Relaxed structures: amorphous SiO2/HfO2 with an oxide layer of 50% Ag and 50% Ta

Each slab has the added oxide between SiO2 below and HfO2 above. Learned potentials melted, quenched and relaxed it. DFT then relaxed only its middle, for up to 12 steps.

A slab (Ag4Hf24O108Si24Ta4), relaxed in r2SCAN:
164
Lattice="10.5 0 0 0 10.5 0 0 0 30" pbc="T T F"
O 2.177 1.953 5.364
O 4.917 3.121 5.626
O 10.025 1.533 5.782
O 7.594 2.522 5.878
O 1.139 9.95 5.883
O 7.888 10.375 6.011
Si 1.027 1.058 6.142
Si 3.613 2.255 6.136
O 4.228 0.771 6.31
Si 8.544 1.323 6.426
O 7.317 7.693 6.408
Si 6.32 3.353 6.463
O 6.665 4.953 6.47
O 0.892 7.412 6.622
O 9.104 5.886 6.743
O 3.289 8.769 6.761
Si 1.653 8.799 6.931
O 0.946 4.78 6.964
Si 7.343 9.203 7.011
Si 7.544 6.204 7.05
Si 0.102 6.146 7.272
Si 4.272 9.977 7.28
O 3.107 3.1 7.437
O 5.803 9.532 7.402
O 1.308 1.248 7.747
O 6.145 2.661 7.941
Si 2.081 4.221 7.972
O 8.712 1.345 8.071
O 3.034 5.487 8.327
O 8.376 9.32 8.291
O 1.35 9.315 8.472
O 7.179 6.339 8.629
O 3.615 0.023 8.665
Si 2.012 0.276 8.859
O 10.498 6.438 8.852
Si 8.544 0.18 9.195
O 1.424 3.843 9.393
O 5.264 4.489 9.37
Si 5.842 3.001 9.482
Si 4.047 5.494 9.562
O 4.711 6.938 9.622
Si 6.314 6.966 9.859
O 7.139 0.475 9.969
O 6.504 8.53 10.04
O 4.745 2.057 10.227
O 1.737 0.889 10.34
O 7.159 3.09 10.421
Si 10.11 6.384 10.389
O 9.598 10.35 10.405
O 9.536 7.833 10.71
O 8.968 5.319 10.82
Si 1.761 4.504 10.852
O 3.318 5.014 10.936
Si 6.635 9.805 10.978
O 0.936 5.849 11.134
O 6.593 6.234 11.289
Si 9.385 9.18 11.593
Si 4.752 1.359 11.706
O 5.271 10.315 11.662
Si 1.759 1.654 11.801
O 1.559 3.261 11.805
Si 7.318 2.805 12.008
Si 7.946 5.683 12.031
O 7.801 9.435 12.049
O 3.282 1.378 12.357
O 8.548 1.851 12.351
O 5.872 2.219 12.553
O 7.517 4.26 12.745
O 0.573 1.253 12.806
O 10.229 8.923 12.924
Ag 4.801 4.797 13.128
O 8.504 6.713 13.098
Si 9.709 1.809 13.551
O 0.997 6.119 13.812
Ag 6.655 8.246 13.979
O 9.586 3.241 14.269
O 2.933 3.944 14.262
Hf 10.099 7.444 14.349
O 9.37 0.655 14.601
O 6.137 4.522 15.014
Ta 2.12 5.332 15.096
O 6.492 10.277 15.072
Ag 4.55 2.595 15.263
Hf 8.075 4.119 15.375
O 9.141 5.914 15.487
O 3.729 6.176 15.741
O 1.128 7.815 15.729
O 8.855 8.504 15.876
Hf 8.152 0.008 15.961
O 6.48 7.137 15.967
O 7.883 2.396 16.441
O 1.07 4.61 16.422
Ag 5.109 0.259 16.537
Ta 5.352 5.64 16.663
Ta 8.17 6.928 16.948
O 7.387 5.093 17.176
O 4.721 3.933 17.347
Ta 1.684 8.446 17.41
O 3.377 9.101 17.461
O 0.543 9.981 17.553
O 7.816 0.329 17.934
O 4.081 1.088 18.16
O 9.669 6.419 18.17
O 1.872 6.653 18.203
O 5.239 6.509 18.291
Hf 0.591 4.749 18.372
Hf 7.926 2.398 18.473
O 9.509 3.582 18.513
O 7.609 7.842 18.541
Hf 4.024 2.918 18.893
O 2.205 3.745 18.92
O 5.736 9.472 19.42
Hf 0.43 0.003 19.494
O 6.091 2.392 19.479
Hf 3.757 9.999 19.5
O 1.821 8.893 19.567
O 2.205 1.049 19.824
O 9.187 1.225 19.766
Hf 7.689 9.834 19.76
O 9.634 8.986 19.855
Hf 2.517 6.839 20.127
Hf 9.033 6.985 20.098
Hf 5.85 7.262 20.107
O 0.508 5.766 20.343
O 3.991 5.5 20.376
O 7.487 5.655 20.354
O 4.008 8.112 20.47
O 7.489 8.18 20.944
O 4.009 2.949 21.112
O 0.525 3.022 21.286
O 4.134 0.419 21.418
O 7.606 3.007 21.36
O 7.395 0.476 21.466
O 0.465 0.503 21.557
Hf 2.227 1.979 21.694
Hf 5.837 2.056 21.673
Hf 9.315 2.043 21.785
O 2.258 6.446 22.111
O 5.76 6.446 22.105
O 9.273 6.442 22.11
Hf 0.53 4.909 22.309
Hf 4.03 4.912 22.308
Hf 7.535 4.91 22.307
O 2.279 3.923 22.806
O 5.78 3.926 22.805
O 9.279 3.919 22.815
O 2.263 9.017 22.787
O 5.769 9.018 22.776
O 9.263 9.013 22.79
Hf 0.509 10.115 23.335
Hf 4.01 10.118 23.324
Hf 7.511 10.117 23.336
O 9.27 0.949 23.508
O 2.269 0.953 23.49
O 5.767 0.953 23.492
Hf 2.266 7.349 23.916
Hf 9.269 7.345 23.918
Hf 5.767 7.354 23.911
O 4.019 6.098 24.048
O 7.52 6.1 24.045
O 0.52 6.095 24.054
O 0.515 8.535 24.636
O 4.022 8.54 24.628
O 7.509 8.538 24.636

A slab (Ag4Hf24O108Si24Ta4), relaxed in r2SCAN:
164
Lattice="10.5 0 0 0 10.5 0 0 0 29" pbc="T T F"
O 7.251 0.693 5.176
O 0.292 7.362 5.207
O 4.544 0.043 5.259
O 1.915 9.595 5.331
O 9.718 9.804 5.292
O 3.735 7.748 5.401
O 5.562 2.706 5.649
O 0.119 4.393 5.624
Si 5.759 1.071 5.813
Si 0.486 8.895 5.776
Si 3.477 9.357 5.782
Si 8.717 0.44 5.908
O 9.642 1.796 5.906
O 4.323 5.068 5.906
Si 0.344 5.976 6.103
Si 3.5 6.407 6.363
Si 5.507 4.121 6.521
Si 10.071 3.192 6.618
O 1.92 6.02 6.581
O 6.832 5.11 6.653
O 9.479 6.137 7.033
O 5.866 0.78 7.409
O 8.721 3.647 7.383
O 0.529 8.757 7.41
O 3.595 9.379 7.41
O 8.28 10.356 7.379
Si 8.234 5.179 7.52
O 0.654 3.058 7.835
O 4.152 6.838 7.79
O 6.113 8.684 7.795
O 5.189 3.599 8.029
Si 6.819 10.139 8.062
Si 4.563 8.34 8.214
O 0.574 0.648 8.406
Si 0.458 9.596 8.782
Si 0.345 2.063 9.093
O 7.992 5.458 9.083
O 6.692 0.002 9.627
O 9.308 2.085 9.636
Si 5.303 3.62 9.599
O 9.681 9.236 9.66
O 4.538 8.417 9.818
O 1.764 9.258 9.816
O 6.622 2.715 9.894
O 3.845 3.067 9.989
O 1.323 2.387 10.337
O 5.501 5.043 10.347
Si 8.066 2.461 10.58
Si 8.582 5.391 10.582
O 10.114 5.813 10.629
Si 2.538 3.309 10.883
O 2.05 4.84 10.931
Si 6.362 0.375 11.156
O 8.474 3.883 11.258
Si 1.863 8.798 11.349
Si 4.809 8.451 11.399
O 7.574 6.309 11.459
O 7.72 1.208 11.611
Si 0.899 5.758 11.633
O 1.474 7.267 11.642
O 5.09 1.263 11.665
Si 6.054 5.766 11.681
O 6.054 9.412 11.797
Ag 9.27 9.386 11.757
O 5.102 7.007 12.038
O 3.386 8.952 12.002
O 3.015 2.855 12.361
O 1.13 9.718 12.506
Si 4.172 1.845 12.879
O 6.087 4.703 12.878
O 0.495 5.23 13.092
O 3.391 0.689 13.64
Ag 9.648 3.65 13.624
O 5.082 2.608 13.986
Si 5.395 4.178 14.235
Ta 2.155 9.851 14.173
O 8.3 2.08 14.319
O 9.163 9.565 14.482
O 6.464 9.761 14.477
O 4.142 5.114 14.672
Ag 1.88 5.985 14.686
O 1.132 8.308 15.007
Ta 7.946 0.463 15.068
O 3.712 9.172 15.201
O 1.192 0.321 15.334
O 6.3 4.47 15.553
Ta 10.315 9.189 16.042
Ta 5.354 9.414 15.974
Ag 8.352 3.631 16.126
O 6.45 0.618 16.429
Hf 4.994 5.86 16.396
O 5.88 7.694 16.397
O 9.256 0.459 16.482
O 3.174 6.622 16.577
O 9.407 7.765 16.808
O 0.617 9.9 17.89
O 4.607 9.946 17.888
O 8.213 5.006 17.978
O 4.446 2.103 18.145
O 7.943 2.244 18.115
O 0.891 4.857 18.098
O 4.415 4.979 18.101
O 0.964 2.015 18.19
Hf 9.768 6.211 18.304
O 0.991 7.36 18.255
Hf 2.554 6.115 18.389
O 7.898 10.18 18.442
Hf 9.616 0.998 18.506
Hf 2.728 1.138 18.521
Hf 6.274 1.065 18.476
O 6.156 7.781 19.429
Hf 7.909 3.796 19.62
O 2.958 7.705 19.626
Hf 0.903 8.826 19.61
Hf 0.903 3.56 19.693
Hf 4.572 3.7 19.686
O 9.479 7.721 19.659
Hf 4.555 8.869 19.687
Hf 7.8 8.796 19.784
O 2.726 2.483 19.945
O 6.236 2.506 19.898
O 9.651 2.531 19.905
O 2.636 10.242 19.974
O 2.679 4.968 20.128
O 9.733 5.069 20.122
O 9.854 10.262 20.149
O 6.215 4.947 20.185
O 6.07 10.312 20.175
O 0.95 3.869 21.792
O 4.449 3.868 21.79
O 7.947 3.87 21.793
O 0.951 9.12 21.789
O 4.448 9.117 21.791
O 7.947 9.119 21.788
O 0.95 1.146 21.985
O 4.449 1.143 21.986
O 7.948 1.146 21.984
O 0.948 6.395 21.983
O 4.449 6.392 21.985
O 7.948 6.394 21.985
Hf 2.698 0.029 22.276
Hf 6.198 0.029 22.276
Hf 9.698 0.032 22.272
Hf 2.697 5.278 22.274
Hf 6.197 5.278 22.276
Hf 9.697 5.28 22.276
Hf 0.95 2.615 23.376
Hf 4.449 2.614 23.374
Hf 7.949 2.615 23.376
Hf 0.95 7.865 23.372
Hf 4.449 7.862 23.374
Hf 7.949 7.865 23.372
O 2.699 3.906 23.747
O 6.196 3.905 23.748
O 9.698 3.908 23.749
O 2.698 9.155 23.748
O 6.199 9.156 23.747
O 9.698 9.158 23.742
O 2.699 1.465 23.803
O 6.199 1.465 23.802
O 9.699 1.467 23.8
O 2.698 6.714 23.799
O 6.199 6.715 23.801
O 9.699 6.718 23.8

A slab (Ag4Hf24O108Si24Ta4), relaxed in r2SCAN:
164
Lattice="10.5 0 0 0 10.5 0 0 0 29" pbc="T T F"
O 6.674 5.241 5.147
O 9.338 4.465 5.288
O 5.724 2.921 5.391
O 8.583 6.984 5.377
O 5.652 0.36 5.521
O 3.814 4.537 5.602
O 0.122 8.522 5.619
O 7.84 9.416 5.615
O 0.932 2.723 5.664
Si 5.435 4.437 5.846
Si 8.158 5.497 5.777
O 5.369 8.294 5.767
O 1.144 0.239 5.862
O 3.397 1.702 5.955
O 3.029 6.829 5.983
Si 9.041 8.372 6.033
Si 5.002 1.686 6.137
Si 0.051 3.935 6.242
Si 6.322 9.556 6.181
Si 1.845 1.586 6.364
O 1.177 5.092 6.464
O 2.973 9.179 6.508
Si 1.333 9.261 6.466
Si 2.759 5.348 6.565
Si 4.019 7.942 6.599
O 5.596 4.886 7.408
O 8.157 5.403 7.404
O 9.838 3.473 7.636
O 5.412 1.902 7.683
O 8.956 8.503 7.655
O 6.14 9.698 7.799
O 1.737 1.59 7.984
O 4.577 7.365 8.036
O 0.969 8.95 8.022
O 3.217 5.222 8.148
Si 8.679 4.283 8.455
Si 4.744 5.787 8.461
O 9.903 0.354 8.717
Si 9.995 9.21 8.667
O 7.448 3.324 8.913
Si 0.569 1.399 9.067
Si 6.167 2.325 9.099
Si 6.274 9.987 9.345
O 6.866 0.962 9.59
O 9.372 4.899 9.752
O 5.389 5.74 9.898
O 7.373 9.045 10.041
O 4.829 9.768 10.024
O 10.085 8.59 10.126
O 5.097 2.741 10.256
O 0.73 1.993 10.462
Ag 1.374 4.138 11.257
Si 8.935 5.073 11.336
O 7.334 4.916 11.421
Si 6.018 5.869 11.415
Si 7.196 8.794 11.643
Si 4.571 9.857 11.644
O 9.464 6.562 11.688
O 6.626 7.328 11.737
Si 9.875 8.106 11.659
Si 4.612 2.39 11.822
O 3.98 0.852 11.882
O 3.325 3.34 12.189
O 9.753 4.024 12.215
O 3.774 8.598 12.16
O 8.647 8.963 12.312
O 6.123 9.836 12.293
O 4.878 5.66 12.47
O 0.705 8.381 12.486
Ag 1.286 1.216 12.57
O 5.801 2.523 12.874
Hf 3.763 7.076 13.561
Si 2.86 3.787 13.791
O 1.353 3.182 13.908
O 2.717 5.391 13.888
Si 0.963 8.814 14.054
O 7.798 3.709 14.186
O 0.659 10.391 14.228
Hf 9.806 3.618 14.267
O 2.333 8.181 14.496
O 4 3.099 14.696
Ag 6.51 9.549 14.736
Ta 6.045 3.273 14.751
O 5.151 7.572 14.796
O 10.187 8.252 14.961
O 10.093 5.328 15.154
O 9.74 2.024 15.421
O 5.712 4.898 15.542
Hf 10.004 0.204 15.988
O 6.587 2.214 16.206
O 7.936 6.607 16.226
Ta 9.816 6.862 16.173
O 8.218 9.881 16.159
Hf 6.002 6.674 16.385
O 1.249 10.079 16.942
O 0.917 6.696 17.085
O 6.139 8.675 17.089
O 9.266 0.938 17.915
O 2.727 4.348 17.924
O 9.239 8.081 17.904
Hf 7.597 2.341 17.952
O 8.632 4.036 18.006
O 3.437 8.054 17.97
O 3.675 0.892 18.069
Ta 7.582 9.282 18.061
O 5.3 6.28 18.201
Ta 2.421 9.694 18.336
Hf 2.34 6.199 18.462
Hf 2.452 2.543 18.633
O 6.772 0.407 18.714
O 6.029 2.704 19.107
O 0.619 2.92 19.275
O 1.336 8.475 19.329
O 1.525 0.612 19.388
O 0.668 5.86 19.522
O 6.824 8.295 19.497
Hf 9.708 4.382 19.638
Hf 4.883 7.76 19.568
Hf 5.018 1.05 19.654
Hf 10.111 0.996 19.742
Hf 10.04 7.706 19.739
Ag 5.752 4.823 19.778
O 3.972 9.644 19.993
O 9.172 9.643 20.087
O 3.586 2.498 20.186
O 8.759 2.524 20.178
O 8.766 6.13 20.213
O 3.478 6.366 20.165
O 4.846 0.861 21.825
O 10.097 0.869 21.83
O 4.84 4.364 21.82
O 10.091 4.378 21.827
O 4.847 7.859 21.828
O 10.099 7.883 21.837
O 2.316 0.867 22.022
O 7.566 0.868 22.026
O 2.31 4.367 22.013
O 7.563 4.373 22.02
O 2.317 7.87 22.025
O 7.569 7.872 22.032
Hf 3.427 2.618 22.302
Hf 8.676 2.622 22.307
Hf 3.43 6.116 22.304
Hf 8.681 6.122 22.316
Hf 3.432 9.618 22.309
Hf 8.685 9.622 22.321
Hf 0.843 0.871 23.415
Hf 6.092 0.865 23.413
Hf 0.842 4.371 23.41
Hf 6.088 4.366 23.409
Hf 0.848 7.872 23.42
Hf 6.094 7.865 23.417
O 1.986 2.621 23.832
O 4.791 2.617 23.779
O 7.233 2.619 23.832
O 10.042 2.63 23.781
O 1.992 6.117 23.831
O 4.795 6.11 23.782
O 7.238 6.115 23.841
O 10.05 6.126 23.79
O 1.992 9.622 23.837
O 4.797 9.614 23.786
O 7.238 9.619 23.843
O 10.048 9.63 23.801

A slab (Ag4Hf24O108Si24Ta4), relaxed in r2SCAN:
164
Lattice="10.5 0 0 0 10.5 0 0 0 29" pbc="T T F"
O 9.456 5.36 5.213
O 6.75 5.894 5.235
O 4.896 7.964 5.209
O 4.37 0.25 5.51
O 0.571 7.324 5.51
O 1.628 4.806 5.596
O 2.514 9.02 5.611
O 4.18 5.397 5.667
Si 5.356 6.507 5.828
Si 0.357 5.767 5.949
Si 4.083 9.208 5.933
O 6.089 2.103 5.976
O 3.513 2.834 5.954
Si 8.049 5.33 6.04
O 0.042 10.028 5.963
Si 1.043 8.726 6.17
Si 4.574 1.642 6.327
Si 3.06 4.377 6.268
O 7.927 3.803 6.548
O 8.487 1.21 6.745
Si 7.349 2.369 6.957
Si 9.803 0.37 7.167
O 8.207 6.273 7.36
O 5.62 6.753 7.411
O 4.476 9.098 7.514
O 0.142 5.611 7.569
O 1.114 8.47 7.762
O 4.504 1.344 7.932
O 0.369 1.413 7.872
O 2.906 4.525 7.891
Si 4.758 7.742 8.348
O 9.441 9.755 8.296
O 6.78 2.412 8.493
Si 9.351 6.058 8.474
O 3.315 7.041 8.514
Si 0.017 8.71 8.92
Si 3.174 5.554 9.074
Si 5.5 1.601 9.173
O 9.61 7.426 9.239
Si 0.442 1.78 9.491
O 0.951 3.309 9.663
O 9.458 4.976 9.692
O 5.441 7.945 9.762
O 6.047 0.257 9.891
O 4.365 5.072 10.04
O 1.778 5.75 9.978
O 1.577 0.911 10.27
O 9.531 1.617 10.3
O 4.605 2.315 10.327
Si 0.45 4.685 10.278
O 0.715 9.028 10.317
O 3.302 7.416 11.215
Si 4.898 7.793 11.3
Si 1.168 10.227 11.312
Si 6.332 10.45 11.473
Si 4.696 5.138 11.671
O 7.93 10.417 11.664
Si 9.114 1.042 11.827
O 0.682 5.094 11.811
Si 2.114 6.228 11.755
O 5.579 6.46 11.946
Si 4.769 2.371 11.957
O 5.529 9.127 11.964
O 10.438 0.19 12.241
O 5.454 3.829 12.193
O 3.208 5.173 12.349
O 2.322 9.741 12.314
O 5.768 1.183 12.37
O 1.332 7.276 12.713
O 8.774 2.168 12.891
O 3.448 2.293 12.877
Ag 9.661 4.734 13.276
Si 2.154 8.54 13.418
O 3.563 8.05 13.957
O 7.82 4.526 14.174
O 1.215 3.917 14.308
Ag 9.926 7.295 14.363
Ta 2.428 2.603 14.516
O 1.101 8.884 14.574
Hf 8.054 2.573 14.861
O 1.67 0.979 14.993
O 7.217 0.78 15.052
O 7.926 7.483 15.114
O 5.29 6.116 15.416
Ag 5.049 1.016 15.662
Hf 7.129 5.646 15.671
O 9.656 10.119 15.651
Hf 4.374 7.815 15.773
O 5.659 9.184 15.813
Hf 7.688 9.409 15.812
Ag 0.746 5.262 15.945
O 9.587 2.764 15.991
O 3.301 2.991 16.058
Ta 0.884 10.098 16.157
O 6.839 3.532 16.315
O 2.757 8.977 16.544
O 7.78 6.038 17.538
O 0.821 1.042 17.603
O 3.977 7.071 17.738
O 7.873 9.378 17.668
O 1.157 6.46 17.762
O 0.634 9.037 17.813
O 4.531 1.484 17.863
O 1.108 3.71 17.899
Hf 9.847 2.579 17.975
O 7.976 1.612 18.065
Hf 6.262 2.773 18.148
O 4.654 4.149 18.215
Ta 2.269 8.004 18.198
Hf 2.951 2.972 18.275
O 9.491 4.333 19.008
O 2.66 9.542 19.349
Hf 7.739 10.436 19.345
O 6.983 4.094 19.393
Hf 0.78 5.293 19.374
Ta 7.955 5.704 19.357
Hf 4.353 5.768 19.366
Hf 0.664 0.031 19.487
Hf 4.447 0.216 19.483
O 5.937 9.508 19.459
O 2.69 4.479 19.646
O 2.707 1.659 19.812
O 9.988 1.694 19.824
O 6.203 6.603 19.83
O 9.516 9.624 19.821
O 6.094 1.553 19.891
O 9.643 6.636 19.878
O 2.618 6.958 19.869
O 0.914 0.429 21.516
O 4.424 0.429 21.517
O 7.915 0.427 21.52
O 0.914 5.679 21.516
O 4.421 5.68 21.518
O 7.915 5.676 21.52
O 0.914 2.952 21.709
O 4.417 2.954 21.711
O 7.914 2.952 21.717
O 0.916 8.204 21.708
O 4.419 8.204 21.712
O 7.917 8.203 21.714
Hf 2.666 1.84 22
Hf 6.165 1.836 22.005
Hf 9.664 1.837 22.003
Hf 2.667 7.09 22
Hf 6.167 7.087 22.004
Hf 9.665 7.088 22.002
Hf 0.915 4.423 23.098
Hf 4.416 4.423 23.1
Hf 7.915 4.423 23.103
Hf 0.918 9.673 23.099
Hf 4.42 9.673 23.101
Hf 7.918 9.672 23.103
O 2.667 0.466 23.469
O 6.167 0.463 23.479
O 9.666 0.465 23.476
O 2.664 3.276 23.524
O 6.163 3.273 23.531
O 9.666 3.275 23.528
O 2.665 5.716 23.47
O 6.165 5.713 23.477
O 9.664 5.715 23.474
O 2.667 8.526 23.526
O 6.168 8.522 23.53
O 9.669 8.525 23.526

A slab (Ag4Hf24O108Si24Ta4), relaxed in r2SCAN:
164
Lattice="10.5 0 0 0 10.5 0 0 0 29" pbc="T T F"
O 3.771 7.743 5.23
O 9.585 5.311 5.333
O 9.933 0.17 5.508
O 9.465 2.635 5.456
O 1.26 6.575 5.507
O 5.697 9.625 5.51
O 1.648 9.165 5.608
O 7.476 1.032 5.871
Si 2.315 7.725 5.926
O 9.752 8.157 5.886
O 6.062 6.858 6.001
Si 5.131 8.196 6.017
Si 10.224 6.617 6.071
Si 9.016 1.282 6.224
O 4.958 1.707 6.207
Si 0.182 9.459 6.224
Si 6.038 0.501 6.333
Si 9.757 3.975 6.261
O 5.662 4.224 6.575
O 0.708 3.971 6.979
Si 4.71 3.021 7.145
O 3.136 3.356 7.173
Si 5.891 5.716 7.175
O 8.655 4.036 7.45
O 2.402 7.455 7.536
O 9.818 6.382 7.643
O 4.741 8.423 7.588
O 9.345 1.273 7.845
O 0.458 9.829 7.8
O 6.136 0.165 7.893
Si 1.774 3.389 8.044
O 4.539 5.926 8.067
O 7.151 5.95 8.164
Si 8.667 5.42 8.284
Si 3.788 7.325 8.343
O 1.317 1.88 8.475
Si 0.189 0.711 8.633
O 5.104 2.772 8.689
O 1.521 4.321 9.348
Si 6.57 0.014 9.427
O 9.305 5.061 9.736
O 3.586 7.682 9.907
O 7.922 9.764 9.927
O 6.822 1.484 10.045
O 5.334 9.63 9.993
O 0.042 0.527 10.246
Si 5.65 2.588 10.212
Si 0.223 4.505 10.342
O 6.111 3.945 10.882
Si 4.299 8.802 10.858
O 10.343 3.074 11.045
O 4.59 1.766 11.124
O 2.103 1.79 11.194
Si 0.518 1.644 11.394
O 0.742 5.579 11.413
O 3.211 9.893 11.398
Ag 5.276 5.77 11.513
Si 8.153 9.751 11.557
Si 3.368 1.015 11.796
Ag 0.995 8.854 11.758
O 9.112 8.531 11.926
O 4.926 7.886 12.089
O 6.67 9.684 12.242
O 8.617 0.639 12.315
Ag 7.563 4.469 12.475
O 0.408 1.121 12.935
Si 0.314 5.756 12.97
O 9.178 5.807 13.147
Si 6.02 8.573 13.198
O 3.415 1.02 13.381
O 0.571 7.304 13.416
Si 9.542 0.57 13.665
O 7.204 7.612 13.683
O 0.969 4.614 13.848
Ta 9.147 7.723 13.954
O 5.143 9.254 14.344
O 9.618 9.577 14.271
O 6.322 4.82 14.633
Si 3.617 1.523 14.889
O 9.102 1.465 14.938
O 5.011 2.357 15.014
O 3.501 4.939 15.438
O 2.417 2.462 15.461
Ag 8.355 4.767 15.483
O 9.316 7.195 15.701
Ta 5.109 4.167 15.798
Hf 1.498 4.421 15.765
O 3.497 0.357 16.016
O 3.172 7.974 16.171
Ta 4.754 8.889 16.215
O 10.093 3.582 16.267
O 6.136 7.659 16.275
O 1.184 6.16 16.632
Ta 9.454 1.871 16.782
O 0.59 1.173 17.329
O 5.575 5.074 17.434
Hf 2.662 1.71 17.542
O 8.153 0.544 17.595
O 1.801 3.537 17.646
O 5.352 10.247 17.554
O 4.638 2.666 17.683
O 7.912 2.962 17.651
Hf 9.946 7.192 17.749
O 0.978 8.607 17.797
O 8.198 8.309 17.93
Hf 2.518 7.176 17.976
O 8.438 5.775 18.11
Hf 6.41 1.502 18.163
Hf 6.609 6.963 18.18
O 4.574 7.871 18.178
O 2.872 0.255 18.945
O 3.193 5.522 18.988
O 0.696 6.174 19.02
Hf 8.058 4.229 19.318
Hf 4.716 4.261 19.273
Hf 1.328 4.363 19.41
Hf 4.654 9.477 19.406
Hf 8.278 9.713 19.389
Hf 1.019 9.767 19.439
O 9.904 0.357 19.633
O 6.428 0.318 19.718
O 6.415 2.931 19.738
O 9.946 3.494 19.692
O 6.376 5.503 19.689
O 2.794 8.344 19.831
O 6.434 8.28 19.819
O 9.893 8.308 19.828
O 2.983 3.04 19.851
O 1.169 4.196 21.479
O 4.675 4.195 21.473
O 8.173 4.196 21.476
O 1.174 9.447 21.489
O 4.676 9.447 21.489
O 8.178 9.45 21.49
O 1.173 1.669 21.676
O 4.674 1.668 21.675
O 8.174 1.669 21.683
O 1.175 6.921 21.677
O 4.675 6.921 21.672
O 8.174 6.923 21.677
Hf 2.924 2.785 21.959
Hf 6.424 2.784 21.961
Hf 9.923 2.787 21.965
Hf 2.925 8.038 21.97
Hf 6.425 8.039 21.969
Hf 9.925 8.039 21.971
Hf 1.174 0.203 23.072
Hf 4.673 0.202 23.072
Hf 8.174 0.2 23.076
Hf 1.174 5.449 23.063
Hf 4.674 5.448 23.057
Hf 8.172 5.448 23.061
O 2.925 4.156 23.428
O 6.423 4.154 23.43
O 9.92 4.156 23.436
O 2.924 9.409 23.443
O 6.425 9.406 23.445
O 9.927 9.408 23.446
O 6.42 1.349 23.497
O 2.924 1.352 23.493
O 9.925 1.351 23.497
O 2.926 6.597 23.49
O 6.422 6.595 23.49
O 9.924 6.596 23.491

A slab (Ag4Hf24O108Si24Ta4), relaxed in r2SCAN:
164
Lattice="10.5 0 0 0 10.5 0 0 0 29" pbc="T T F"
O 0.125 0.099 5.127
O 0.422 7.996 5.185
O 2.744 9.601 5.334
O 8.546 9.056 5.431
O 8.246 1.367 5.552
Si 1.164 9.407 5.593
O 7.656 3.997 5.736
O 8.871 6.288 5.694
Si 9.131 0.048 5.834
Si 9.46 7.758 5.915
O 4.395 0.877 6.284
O 6.388 6.367 6.271
O 4.925 8.612 6.349
Si 7.792 2.586 6.541
Si 7.702 5.45 6.47
Si 3.871 9.848 6.519
O 3.899 6.18 6.991
Si 5.206 7.167 7.032
O 3.931 3.467 7.095
O 6.352 2.299 7.195
O 1.158 9.436 7.204
Si 4.771 2.083 7.327
O 9.299 10.493 7.463
O 9.624 7.905 7.55
O 8.867 2.793 7.752
Si 3.706 4.853 7.927
Si 10.282 9.322 8.011
O 7.91 5.144 8.076
O 3.472 9.816 8.107
Ag 1.403 1.073 8.644
O 2.251 5.004 8.626
O 5.641 7.363 8.597
O 4.45 1.598 8.84
Si 8.786 3.986 8.863
O 4.957 4.936 9.021
O 10.154 4.788 9.213
Si 4.048 0.126 9.46
O 0.238 9.15 9.506
Si 1.158 4.579 9.782
Si 5.34 6.35 9.838
O 0.994 2.909 10.053
O 7.945 3.475 10.107
O 5.363 10.172 10.314
O 2.806 0.192 10.524
O 10.033 0.606 10.73
O 3.991 6.485 10.716
O 6.605 6.716 10.775
O 8.661 8.536 10.916
O 1.566 5.495 11.049
Si 10.069 9.418 10.975
Si 0.276 1.955 11.263
O 7.123 1.385 11.408
Si 7.973 2.749 11.55
Si 5.731 0.592 11.657
Si 7.76 7.418 11.712
Si 3.021 5.794 11.841
O 4.419 1.544 11.866
O 9.553 2.73 11.966
Si 2.93 0.857 12.117
O 1.547 1.714 12.181
O 0.48 9.028 12.18
O 8.49 6.057 12.275
O 3.347 4.279 12.376
O 7.276 3.644 12.669
O 7.24 8.166 13.038
O 5.844 10.264 13.004
O 3.245 6.688 13.154
Si 7.67 5.085 13.307
O 2.88 10.38 13.378
O 6.157 5.673 13.492
Ag 10.269 10.075 13.846
Si 2.8 3.891 13.896
O 1.212 4.254 14.012
Si 6.322 9.093 14.017
O 3.137 2.346 14.113
Ag 1.921 8.249 14.123
O 0.122 6.927 14.498
O 5.083 8.182 14.526
Ag 5.375 2.466 14.637
O 8.57 4.863 14.62
Ta 4.843 6.276 14.654
O 9.492 1.041 15.043
O 3.629 4.8 14.975
Ta 10.435 5.266 15.002
O 7.159 9.713 15.234
Ta 2.765 0.626 15.317
O 4.433 0.479 15.803
O 6.851 2.058 16.125
O 5.836 5.976 16.133
O 1.938 9.551 16.115
Ta 8.143 0.659 16.164
O 1.797 1.862 16.408
O 0.444 5.267 16.768
O 8.561 9.884 17.616
O 8.674 1.762 17.741
O 5.312 3.988 17.9
O 2.894 7.348 17.973
O 7.885 4.225 18.116
Hf 6.48 5.762 18.097
O 7.998 7.252 18.142
O 5.496 7.643 18.054
Hf 1.872 9.191 18.119
O 3.138 0.417 18.229
Hf 6.683 2.492 18.183
O 6.143 0.44 18.305
O 2.459 3.984 18.289
Hf 1.716 2 18.397
Hf 1.552 5.861 18.395
Hf 6.85 9.039 18.505
O 0.442 7.794 18.611
O 0.578 0.154 18.717
Hf 9.257 0.629 19.326
O 0.022 2.508 19.394
Hf 4.074 3.985 19.587
O 10.474 5.5 19.576
Hf 9.296 7.265 19.639
Hf 4.182 7.495 19.645
Hf 4.464 0.482 19.708
Hf 9.153 3.958 19.67
O 5.274 5.716 19.734
O 5.326 2.332 19.776
O 2.82 9.109 20.028
O 5.446 9.172 20.033
O 8.298 9.211 20.041
O 2.862 2.173 20.108
O 7.973 2.223 20.075
O 2.773 5.798 20.101
O 8.009 5.711 20.183
O 3.974 0.461 21.748
O 9.226 0.463 21.76
O 3.974 3.968 21.753
O 9.225 3.965 21.761
O 3.973 7.461 21.75
O 9.226 7.46 21.76
O 1.447 0.461 21.946
O 6.698 0.462 21.95
O 1.444 3.965 21.941
O 1.444 7.459 21.946
O 6.699 3.963 21.95
O 6.698 7.463 21.953
Hf 2.563 2.214 22.228
Hf 7.816 2.212 22.241
Hf 2.564 5.712 22.233
Hf 7.816 5.714 22.244
Hf 2.562 9.21 22.23
Hf 7.814 9.213 22.242
Hf 5.224 0.461 23.335
Hf 10.481 0.461 23.341
Hf 5.228 3.963 23.338
Hf 10.482 3.962 23.342
Hf 5.223 7.462 23.339
Hf 10.479 7.46 23.344
O 3.931 2.213 23.702
O 9.186 2.212 23.715
O 3.93 5.721 23.711
O 9.183 5.718 23.721
O 3.931 9.214 23.703
O 9.187 9.214 23.713
O 1.129 2.215 23.757
O 6.372 2.212 23.762
O 1.128 5.707 23.764
O 6.372 5.711 23.766
O 1.129 9.209 23.763
O 6.373 9.213 23.766
